Relaxed crystal structures

Sr2Ag3In (Cm), relaxed in r2SCAN+rVV10:
{"group": "Cm", "cell": {"a": 11.018, "b": 4.922, "c": 7.767, "beta": 132.22}, "sites": [["Sr", "2a", 0, 0, 0], ["Sr", "2a", 0.1043, 0, 0.6034], ["Ag", "2a", 0.3857, 0, 0.1928], ["Ag", "2a", 0.3891, 0, 0.5767], ["Ag", "2a", 0.7103, 0, 0.0193], ["In", "2a", 0.7206, 0, 0.4042]]}

SrPtIn4 (Cmcm), relaxed in r2SCAN+rVV10:
{"group": "Cmcm", "cell": {"a": 4.553, "b": 17.057, "c": 7.47}, "sites": [["Sr", "4c", 0, 0.3746, 0.25], ["Pt", "4c", 0, 0.7246, 0.25], ["In", "4a", 0, 0, 0], ["In", "4c", 0, 0.5676, 0.25], ["In", "8f", 0, 0.1842, 0.0496]]}

SrAgIn4 (Cmcm), relaxed in r2SCAN+rVV10:
{"group": "Cmcm", "cell": {"a": 4.638, "b": 17.272, "c": 7.596}, "sites": [["Sr", "4c", 0, 0.3762, 0.25], ["Ag", "4c", 0, 0.7271, 0.25], ["In", "4a", 0, 0, 0], ["In", "4c", 0, 0.5657, 0.25], ["In", "8f", 0, 0.1788, 0.0524]]}

SrAg6Si2 (P4/mmm), relaxed in r2SCAN+rVV10:
{"group": "P4/mmm", "cell": {"a": 4.405, "c": 8.656}, "sites": [["Sr", "1a", 0, 0, 0], ["Ag", "1b", 0, 0, 0.5], ["Ag", "1d", 0.5, 0.5, 0.5], ["Ag", "4i", 0, 0.5, 0.2906], ["Si", "2h", 0.5, 0.5, 0.1366]]}

Sr2Ag3In (Cm), relaxed in PBEsol:
{"group": "Cm", "cell": {"a": 10.965, "b": 4.883, "c": 7.686, "beta": 131.94}, "sites": [["Sr", "2a", 0, 0, 0], ["Sr", "2a", 0.1045, 0, 0.6055], ["Ag", "2a", 0.3865, 0, 0.1957], ["Ag", "2a", 0.3895, 0, 0.5787], ["Ag", "2a", 0.7104, 0, 0.0185], ["In", "2a", 0.72, 0, 0.4034]]}

SrAu5In (I-4m2), relaxed in r2SCAN+rVV10:
{"group": "I-4m2", "cell": {"a": 7.229, "c": 5.455}, "sites": [["Sr", "2a", 0, 0, 0], ["Au", "2c", 0, 0.5, 0.25], ["Au", "8g", 0.3064, 0.3064, 0], ["In", "2d", 0, 0.5, 0.75]]}

SrAg4Ga2 (Cmmm), relaxed in r2SCAN+rVV10:
{"group": "Cmmm", "cell": {"a": 4.531, "b": 13.699, "c": 4.544}, "sites": [["Sr", "2a", 0, 0, 0], ["Ag", "4i", 0, 0.3137, 0], ["Ag", "4j", 0, 0.1873, 0.5], ["Ga", "4j", 0, 0.4079, 0.5]]}

SrAg4Ga2 (I4/mmm), relaxed in r2SCAN+rVV10:
{"group": "I4/mmm", "cell": {"a": 7.057, "c": 5.407}, "sites": [["Sr", "2a", 0, 0, 0], ["Ag", "8h", 0.3047, 0.3047, 0], ["Ga", "4d", 0, 0.5, 0.25]]}

SrAg6Ga2 (P4/mmm), relaxed in r2SCAN+rVV10:
{"group": "P4/mmm", "cell": {"a": 4.351, "c": 9.188}, "sites": [["Sr", "1a", 0, 0, 0], ["Ag", "1b", 0, 0, 0.5], ["Ag", "1d", 0.5, 0.5, 0.5], ["Ag", "4i", 0, 0.5, 0.2981], ["Ga", "2h", 0.5, 0.5, 0.14]]}

SrGa2 (P6/mmm), relaxed in r2SCAN+rVV10:
{"group": "P6/mmm", "cell": {"a": 4.298, "c": 4.745}, "sites": [["Sr", "1a", 0, 0, 0], ["Ga", "2d", "1/3", "2/3", 0.5]]}
